Relaxed structures: Im-3m Li(100) on Cmcm SrSn(010)

13 cells of Li(100) on 7 of SrSn(010), with [01-3] along [201]; the film is strained by +1.8% and −0.1% in the plane and −1.3% along its normal. The learned potential PET-MAD placed the film on the substrate, for up to three pairs of terminations. DFT then relaxed up to 6 Å on each side of the interface, with the rest of the substrate held and the rest of the film rigid, and the same atoms of each slab alone.

The interface (Li91Sn28Sr28), relaxed in r2SCAN+rVV10:
147
Lattice="4.4996 10.1416 0 -13.4987 5.0708 0 0 0 35.84" pbc="T T F"
Sr -3.373 2.539 7.124
Sr 1.126 2.539 7.124
Sr -7.873 7.61 7.124
Sr -3.373 7.61 7.124
Sr 1.127 7.61 7.124
Sr -7.873 12.681 7.124
Sr -3.373 12.681 7.124
Sn -10.124 5.072 7.635
Sn -5.625 5.072 7.635
Sn -1.125 5.072 7.635
Sn -10.124 10.143 7.635
Sn -5.625 10.143 7.635
Sn -1.125 10.143 7.635
Sn 3.374 10.143 7.635
Sn -12.373 5.072 9.591
Sn -7.873 5.072 9.591
Sn -3.374 5.072 9.591
Sn 1.126 5.072 9.591
Sn -7.873 10.143 9.591
Sn -3.374 10.143 9.591
Sn 1.126 10.143 9.591
Sr -5.625 2.537 10.299
Sr -1.126 2.537 10.299
Sr -10.125 7.607 10.299
Sr -5.625 7.607 10.299
Sr -1.126 7.607 10.299
Sr 3.374 7.607 10.299
Sr -5.625 12.678 10.299
Sr -3.372 5.038 13.026
Sr 1.126 5.038 13.034
Sr -3.374 10.166 13.026
Sr 1.131 10.174 13.024
Sr -12.369 5.092 13.08
Sr -7.88 5.06 13.07
Sr -7.877 10.139 13.053
Sn -1.127 7.607 13.578
Sn -5.606 2.536 13.745
Sn -5.661 7.617 13.675
Sn -10.088 12.668 13.664
Sn -1.129 2.535 13.768
Sn -10.134 7.606 13.803
Sn -5.619 12.676 13.772
Sn -3.363 7.604 15.488
Sn 1.11 7.606 15.478
Sn -7.866 7.612 15.714
Sn -7.872 12.678 15.691
Sn -3.35 12.7 15.711
Sn -3.377 2.54 15.755
Sn 1.108 2.506 15.78
Sr -5.557 5.107 16.197
Sr -1.111 5.152 16.222
Sr -1.139 10.058 16.219
Sr 3.289 10.094 16.21
Sr -10.105 5.06 16.264
Sr -5.585 10.099 16.265
Sr -10.152 10.213 16.264
Li -3.188 7.633 18.294
Li 0.962 7.616 18.289
Li 0.844 3.542 18.432
Li -6.714 7.687 18.439
Li -3.006 11.864 18.4
Li -8.934 12.653 18.424
Li -3.325 4.016 18.52
Li -9.578 7.809 18.522
Li 1.039 11.349 18.48
Li -12.698 5.767 18.641
Li -6.071 12.515 18.579
Li -7.426 4.594 18.804
Li -10.076 5.122 19.617
Li -1.17 5.852 19.939
Li -1.029 9.473 19.933
Li -7.847 10.169 19.911
Li 2.399 5.52 19.991
Li -4.547 9.822 19.976
Li -1.346 2.425 20.136
Li -4.894 6.099 20.146
Li 2.704 9.244 20.081
Li -5.36 2.761 20.202
Li -8.108 6.701 20.715
Li -11.46 7.283 20.701
Li -4.207 13.104 20.722
Li -7.61 13.788 20.656
Li -3.14 4.295 21.748
Li 0.654 7.534 21.709
Li -2.83 7.804 21.718
Li 0.961 11.03 21.736
Li -0.051 0.561 21.95
Li 0.321 4.136 21.854
Li -6.176 8.323 21.856
Li -9.592 8.814 21.927
Li -2.509 11.186 21.873
Li -6.135 11.616 21.889
Li -9.488 12.109 21.85
Li -6.656 4.661 21.972
Li -10.093 5.13 22.281
Li -1.614 2.406 23.579
Li -5.075 2.796 23.579
Li 2.193 5.527 23.579
Li -1.268 5.917 23.579
Li -4.729 6.307 23.579
Li -8.19 6.697 23.579
Li -11.651 7.087 23.579
Li 2.539 9.037 23.579
Li -0.922 9.427 23.579
Li -4.383 9.817 23.579
Li -7.844 10.207 23.579
Li -4.037 13.328 23.579
Li -7.498 13.718 23.579
Li -0.056 0.459 25.243
Li 0.29 3.97 25.243
Li -3.171 4.36 25.243
Li -6.632 4.75 25.243
Li -10.094 5.14 25.243
Li 0.636 7.48 25.243
Li -2.825 7.87 25.243
Li -6.286 8.26 25.243
Li -9.748 8.65 25.243
Li 0.982 10.991 25.243
Li -2.479 11.381 25.243
Li -5.94 11.771 25.243
Li -9.402 12.161 25.243
Li -1.611 2.417 26.889
Li -5.073 2.807 26.889
Li 2.196 5.537 26.889
Li -1.265 5.927 26.889
Li -4.727 6.317 26.889
Li -8.188 6.707 26.889
Li -11.649 7.097 26.889
Li 2.542 9.047 26.889
Li -0.919 9.437 26.889
Li -4.38 9.828 26.889
Li -7.842 10.218 26.889
Li -4.034 13.338 26.889
Li -7.495 13.728 26.889
Li -0.053 0.468 28.713
Li 0.293 3.978 28.713
Li -3.169 4.368 28.713
Li -6.63 4.758 28.713
Li -10.091 5.149 28.713
Li 0.639 7.489 28.713
Li -2.822 7.879 28.713
Li -6.284 8.269 28.713
Li -9.745 8.659 28.713
Li 0.985 10.999 28.713
Li -2.476 11.389 28.713
Li -5.938 11.78 28.713
Li -9.399 12.17 28.713

The strained slab of Im-3m Li(100) alone (Li91), relaxed in r2SCAN+rVV10:
91
Lattice="4.4996 10.1416 0 -13.4987 5.0708 0 0 0 24" pbc="T T F"
Li -0.053 0.464 6.864
Li 0.293 3.975 6.864
Li -3.168 4.365 6.864
Li -6.629 4.755 6.864
Li -10.09 5.145 6.864
Li 0.64 7.485 6.864
Li -2.821 7.875 6.864
Li -6.283 8.266 6.864
Li -9.744 8.656 6.864
Li 0.986 10.996 6.864
Li -2.475 11.386 6.864
Li -5.937 11.776 6.864
Li -9.398 12.166 6.864
Li -1.611 2.413 8.689
Li -5.072 2.803 8.689
Li 2.197 5.533 8.689
Li -1.265 5.923 8.689
Li -4.726 6.313 8.689
Li -8.187 6.704 8.689
Li -11.648 7.093 8.689
Li 2.543 9.044 8.689
Li -0.919 9.434 8.689
Li -4.38 9.824 8.689
Li -7.841 10.214 8.689
Li -4.034 13.335 8.689
Li -7.495 13.725 8.689
Li -0.054 0.457 10.336
Li 0.292 3.967 10.336
Li -3.17 4.357 10.336
Li -6.631 4.747 10.336
Li -10.092 5.137 10.336
Li 0.638 7.478 10.336
Li -2.824 7.868 10.336
Li -6.285 8.258 10.336
Li -9.746 8.648 10.336
Li 0.984 10.988 10.336
Li -2.477 11.378 10.336
Li -5.939 11.768 10.336
Li -9.4 12.158 10.336
Li -1.613 2.403 12.002
Li -5.074 2.793 12.002
Li 2.195 5.524 12.002
Li -1.266 5.914 12.002
Li -4.728 6.304 12.002
Li -8.189 6.694 12.002
Li -11.65 7.084 12.002
Li 2.541 9.034 12.002
Li -0.92 9.424 12.002
Li -4.382 9.814 12.002
Li -7.843 10.204 12.002
Li -4.035 13.325 12.002
Li -7.497 13.715 12.002
Li -0.055 0.456 13.665
Li 0.291 3.967 13.665
Li -3.17 4.357 13.665
Li -6.631 4.747 13.665
Li -10.092 5.137 13.665
Li 0.637 7.477 13.665
Li -2.824 7.867 13.665
Li -6.285 8.257 13.665
Li -9.746 8.648 13.665
Li 0.984 10.988 13.665
Li -2.478 11.378 13.665
Li -5.939 11.768 13.665
Li -9.4 12.158 13.665
Li -1.61 2.414 15.311
Li -5.071 2.804 15.311
Li 2.197 5.534 15.311
Li -1.264 5.924 15.311
Li -4.725 6.314 15.311
Li -8.186 6.704 15.311
Li -11.648 7.094 15.311
Li 2.543 9.045 15.311
Li -0.918 9.435 15.311
Li -4.379 9.825 15.311
Li -7.84 10.215 15.311
Li -4.033 13.335 15.311
Li -7.494 13.725 15.311
Li -0.052 0.465 17.136
Li 0.294 3.975 17.136
Li -3.167 4.365 17.136
Li -6.628 4.756 17.136
Li -10.09 5.146 17.136
Li 0.64 7.486 17.136
Li -2.821 7.876 17.136
Li -6.282 8.266 17.136
Li -9.743 8.656 17.136
Li 0.986 10.996 17.136
Li -2.475 11.387 17.136
Li -5.936 11.777 17.136
Li -9.397 12.167 17.136
